Relaxed structures from a DFT study of the reaction H2* → 2 H* on Mo(110) precovered with 2.7 N(CH3)2 per nm²

They can include metastable forms and reference structures, such as a clean host or a free molecule. Learned potentials proposed many of the starting structures, and made any amorphous part.

A slab (C6H18Mo64N3), relaxed in rev-vdW-DF2 with the first 32 atoms held:
91
Lattice="10.9074 0 0 -3.6358 10.2836 0 0 0 22.5" pbc="T T F"
Mo 0 0 6
Mo 2.727 0 6
Mo 5.454 0 6
Mo 8.181 0 6
Mo -0.909 2.571 6
Mo 1.818 2.571 6
Mo 4.545 2.571 6
Mo 7.272 2.571 6
Mo -1.818 5.142 6
Mo 0.909 5.142 6
Mo 3.636 5.142 6
Mo 6.363 5.142 6
Mo -2.727 7.713 6
Mo 0 7.713 6
Mo 2.727 7.713 6
Mo 5.454 7.713 6
Mo 0.909 1.285 8.226
Mo 3.636 1.285 8.226
Mo 6.363 1.285 8.226
Mo 9.089 1.285 8.226
Mo 0 3.856 8.226
Mo 2.727 3.856 8.226
Mo 5.454 3.856 8.226
Mo 8.181 3.856 8.226
Mo -0.909 6.427 8.226
Mo 1.818 6.427 8.226
Mo 4.545 6.427 8.226
Mo 7.272 6.427 8.226
Mo -1.818 8.998 8.226
Mo 0.909 8.998 8.226
Mo 3.636 8.998 8.226
Mo 6.363 8.998 8.226
Mo 7.281 2.57 10.444
Mo -3.632 10.28 10.444
Mo 2.704 0.006 10.461
Mo 5.444 0.011 10.479
Mo 8.168 0.006 10.461
Mo -0.891 2.563 10.465
Mo 1.813 2.568 10.479
Mo 4.552 2.558 10.468
Mo -1.81 5.148 10.487
Mo 3.634 5.147 10.452
Mo 6.351 5.146 10.456
Mo 0.899 5.162 10.455
Mo -2.718 7.699 10.483
Mo 0.004 7.707 10.466
Mo 2.73 7.712 10.454
Mo 5.461 7.702 10.465
Mo 8.167 3.817 12.55
Mo 2.744 3.904 12.55
Mo 9.037 1.257 12.563
Mo 5.464 3.898 12.556
Mo 1.785 6.424 12.608
Mo 4.571 6.454 12.608
Mo 0.918 8.95 12.56
Mo 3.642 8.966 12.596
Mo 6.364 8.997 12.587
Mo -1.855 9.068 12.577
Mo 6.335 1.223 12.688
Mo 0.988 1.318 12.696
Mo 3.664 1.344 12.695
Mo -0.045 3.808 12.704
Mo -0.898 6.331 12.705
Mo 7.286 6.498 12.705
N -2.256 6.448 14.445
N 5.014 1.297 14.452
N 0.425 2.526 14.456
H 9.359 1.685 14.753
H 2.353 3.394 14.823
H 5.109 3.429 14.777
H 8.474 4.334 14.792
H -2.056 8.581 14.757
H 1.228 9.455 14.79
C 4.964 0.127 15.346
C -0.642 1.996 15.32
C 5.149 2.468 15.335
C 8.559 5.291 15.349
C -2.163 7.627 15.321
C 1.492 2.962 15.371
H 5.892 0.035 15.943
H -0.288 1.115 15.887
H 6.105 2.435 15.89
H 7.83 7.745 15.935
H 4.101 0.2 16.037
H 1.882 2.11 15.964
H 9.915 2.76 16.042
H -1.443 5.205 15.982
H 7.67 5.374 16.004
H -1.284 7.548 15.99
H 4.321 2.516 16.069
H 1.12 3.738 16.067
